Relaxed surfaces of Ca3TeC (Pm-3m)

Miller indices refer to the conventional cell with roughly a = 5.0 Å. A slab's termination, or an adsorbate's site, needn't be the most stable one. Unless it was free, the lattice is the bulk crystal's, which may come from another functional.

A (100) slab (3 C, 9 Ca and 3 Te atoms), relaxed in r2SCAN with the first 5 atoms held:
15
Lattice="5.0105 0 0 0 5.0105 0 0 0 27.5464" pbc="T T F"
Ca 2.505 0 12.521
Ca 0 2.505 12.521
C 2.505 2.505 12.521
Te 0 0 15.026
Ca 2.505 2.505 15.026
Ca 2.505 0 7.447
Ca 0 2.505 7.447
C 2.505 2.505 7.599
Te 0 0 10.037
Ca 2.505 2.505 10.01
Ca 2.505 0 17.544
Ca 0 2.505 17.544
C 2.505 2.505 17.56
Te 0 0 19.818
Ca 2.505 2.505 19.91

A (110) slab (4 C, 12 Ca and 4 Te atoms), relaxed in r2SCAN:
20
Lattice="5.0105 0 0 0 7.086 0 0 0 29.192" pbc="T T F"
Ca 2.505 2.003 7.99
Ca 0 6.859 9.193
C 2.505 0.159 9.358
Te 0 3.444 9.449
Ca 2.505 5.086 10.776
Ca 2.505 1.567 11.323
Ca 0 3.588 12.829
C 2.505 3.597 12.833
Te 0 0.016 12.851
Ca 2.505 5.566 14.373
Ca 2.505 2.023 14.819
Te 0 3.559 16.341
Ca 0 0.045 16.363
C 2.505 0.054 16.359
Ca 2.505 5.11 17.869
Ca 2.505 1.543 18.416
Te 0 6.987 19.743
C 2.505 3.702 19.834
Ca 0 3.316 19.999
Ca 2.505 5.546 21.202

A (311) slab (14 C, 42 Ca and 14 Te atoms), relaxed in r2SCAN with the first 28 atoms held:
70
Lattice="12.2733 0 0 -4.0911 13.5686 0 0 0 25.5952" pbc="T T F"
Ca 1.023 2.159 11.287
Ca 7.159 2.159 11.287
Ca 0 5.551 11.287
Te 6.137 5.551 11.287
Ca -1.023 8.943 11.287
Ca 5.114 8.943 11.287
Ca -2.046 12.335 11.287
Te 4.091 12.335 11.287
C 0 0 12.042
C -2.046 6.784 12.042
Te 4.091 1.234 12.798
Ca 10.228 1.234 12.798
Ca 3.068 4.626 12.798
Ca 9.205 4.626 12.798
Te 2.046 8.018 12.798
Ca 8.182 8.018 12.798
Ca 1.023 11.41 12.798
Ca 7.159 11.41 12.798
C 8.182 2.467 13.553
C 6.137 9.251 13.553
Ca 1.023 0.308 14.308
Ca 7.159 0.308 14.308
Te 0 3.701 14.308
Ca 6.137 3.701 14.308
Ca -1.023 7.093 14.308
Ca 5.114 7.093 14.308
Te -2.046 10.485 14.308
Ca 4.091 10.485 14.308
Ca 8.123 0.856 8.171
Ca 5.911 7.34 8.218
Ca 5.228 10.555 8.172
Ca 6.969 3.939 8.269
Ca 0.772 3.964 8.426
Te 1.975 0.567 8.512
Te -0.045 7.42 8.539
Ca -1.237 10.713 8.451
C 6.218 1.917 9.103
C 4.203 8.626 9.1
C 4.928 12.58 9.269
Ca 3.999 2.975 9.545
Ca 2.941 6.528 9.585
Ca 2.087 9.817 9.699
Ca 0.994 13.336 9.703
Te 10.173 3.194 9.783
Ca 9.391 6.543 9.831
Te 8.219 9.77 9.795
Ca 7.236 13.278 9.791
C 1.998 4.306 10.411
C -0.009 11.1 10.425
C 4.139 4.946 15.184
C 2.055 11.72 15.17
Ca 9.019 2.708 15.764
Te 8.237 6.058 15.813
Ca 7.083 9.542 15.804
Te 6.1 13.05 15.8
Ca 1.052 9.484 15.892
Ca -0.041 13.002 15.896
Ca 3.196 2.723 16.01
Ca 2.138 6.276 16.05
C -2.883 10.24 16.326
C 1.933 0.625 16.495
C -0.081 7.335 16.492
Te 6.182 1.832 17.056
Te 4.162 8.685 17.083
Ca 3.283 12.107 17.145
Ca 5.365 5.287 17.169
Ca -0.832 5.312 17.326
Ca 0.226 1.911 17.378
Ca -1.986 8.396 17.424
Ca -3.183 12.265 17.423

A (210) slab (6 C, 18 Ca and 6 Te atoms), relaxed in r2SCAN with the first 10 atoms held:
30
Lattice="5.0105 0 0 0 11.2039 0 0 0 27.3443" pbc="T T F"
Ca 2.505 0 11.992
Ca 0 5.602 11.992
C 2.505 5.602 11.992
Ca 2.505 3.361 13.112
Te 0 8.963 13.112
Ca 0 1.12 14.232
C 2.505 1.12 14.232
Ca 2.505 6.722 14.232
Te 0 4.482 15.353
Ca 2.505 10.084 15.353
Ca 0 3.683 7.097
C 2.505 3.38 7.616
Ca 2.505 8.728 7.734
Ca 2.505 1.268 8.672
Te 0 6.881 8.826
Ca 2.505 4.695 9.551
C 2.505 10.068 9.631
Ca 0 10.103 9.853
Te 0 2.095 11.028
Ca 2.505 7.841 10.97
Ca 2.505 2.37 16.414
C 2.505 7.859 16.445
Ca 0 7.794 16.483
Te 0 11.134 17.669
Ca 2.505 5.646 17.787
Ca 2.505 8.768 18.629
C 2.505 3.251 18.65
Ca 0 3.691 18.999
Te 0 6.86 19.496
Ca 2.505 1.196 19.553

A (211) slab (6 C, 18 Ca and 6 Te atoms), relaxed in r2SCAN with the first 12 atoms held:
30
Lattice="7.086 0 0 0 8.6785 0 0 0 27.2933" pbc="T T F"
Ca 1.771 2.893 11.601
Ca 5.314 2.893 11.601
C 0 1.446 12.624
Te 0 5.786 12.624
Ca 3.543 5.786 12.624
Ca 1.771 0 13.647
Ca 5.314 0 13.647
Ca 0 2.893 14.669
Te 3.543 2.893 14.669
C 3.543 7.232 14.669
Ca 1.771 5.786 15.692
Ca 5.314 5.786 15.692
Ca 6.93 8.503 7.096
Te 7.064 2.625 8.632
Ca 3.468 2.619 8.74
C 0.142 7.129 8.756
Ca 2.185 6.138 9.282
Ca 5.733 5.457 9.398
C 3.603 4.298 10.381
Ca 7.031 8.674 10.562
Te 3.54 0.095 10.828
Te 7.083 8.583 16.465
Ca 3.488 0.005 16.731
C 0.06 4.381 16.913
Ca 2.19 3.222 17.895
Ca 5.728 2.541 18.011
C 3.685 1.55 18.538
Ca 7.011 6.059 18.553
Te 3.521 6.053 18.661
Ca 3.387 0.175 20.197

A (310) slab (14 C, 42 Ca and 14 Te atoms), relaxed in r2SCAN with the first 26 atoms held:
70
Lattice="10.0211 0 0 0 15.8447 0 0 0 26.1113" pbc="T T F"
Te 0 1.584 11.471
Te 5.011 1.584 11.471
Ca 0 9.507 11.471
C 2.505 9.507 11.471
Ca 5.011 9.507 11.471
C 7.516 9.507 11.471
Ca 2.505 7.13 12.263
Ca 7.516 7.13 12.263
Ca 2.505 15.052 12.263
Ca 7.516 15.052 12.263
Ca 0 4.753 13.056
C 2.505 4.753 13.056
Ca 5.011 4.753 13.056
C 7.516 4.753 13.056
Te 0 12.676 13.056
Te 5.011 12.676 13.056
Ca 2.505 2.377 13.848
Ca 7.516 2.377 13.848
Ca 2.505 10.299 13.848
Ca 7.516 10.299 13.848
Ca 0 0 14.64
C 2.505 0 14.64
Ca 5.011 0 14.64
C 7.516 0 14.64
Te 0 7.922 14.64
Te 5.011 7.922 14.64
Ca 2.505 13.001 7.72
Ca 2.505 5.521 7.779
Ca 5.196 3.355 8.058
Ca 9.836 3.355 8.058
C 2.505 3.313 8.334
C 7.516 2.994 8.478
Te 0.117 11.036 8.578
Te 4.894 11.036 8.578
Ca 2.505 0.882 9.044
Ca 7.516 0.749 9.146
Ca 7.516 8.73 9.206
Ca 2.505 8.913 9.219
C 2.505 14.268 9.699
Ca 5.092 14.135 9.846
Ca 9.94 14.135 9.846
Te 0.089 6.408 9.903
Te 4.921 6.408 9.903
C 7.516 14.312 10.034
Ca 7.516 11.882 10.445
Ca 7.516 4.061 10.577
Ca 2.505 3.907 10.727
Ca 2.505 11.87 10.808
Ca 7.516 13.482 15.303
Ca 7.516 5.599 15.385
Ca 2.505 5.446 15.534
Ca 2.505 13.469 15.666
C 2.505 11.039 16.077
Te 5.1 3.099 16.208
Te 9.932 3.099 16.208
Ca 0.081 11.217 16.265
Ca 4.929 11.217 16.265
C 7.516 11.084 16.413
Ca 7.516 0.593 16.893
Ca 2.505 0.777 16.905
Ca 2.505 8.758 16.965
Ca 7.516 8.625 17.068
Te 5.127 14.315 17.534
Te 9.905 14.315 17.534
C 2.505 6.513 17.634
C 7.516 6.194 17.777
Ca 0.185 6.152 18.053
Ca 4.825 6.152 18.053
Ca 7.516 3.985 18.333
Ca 7.516 12.35 18.392
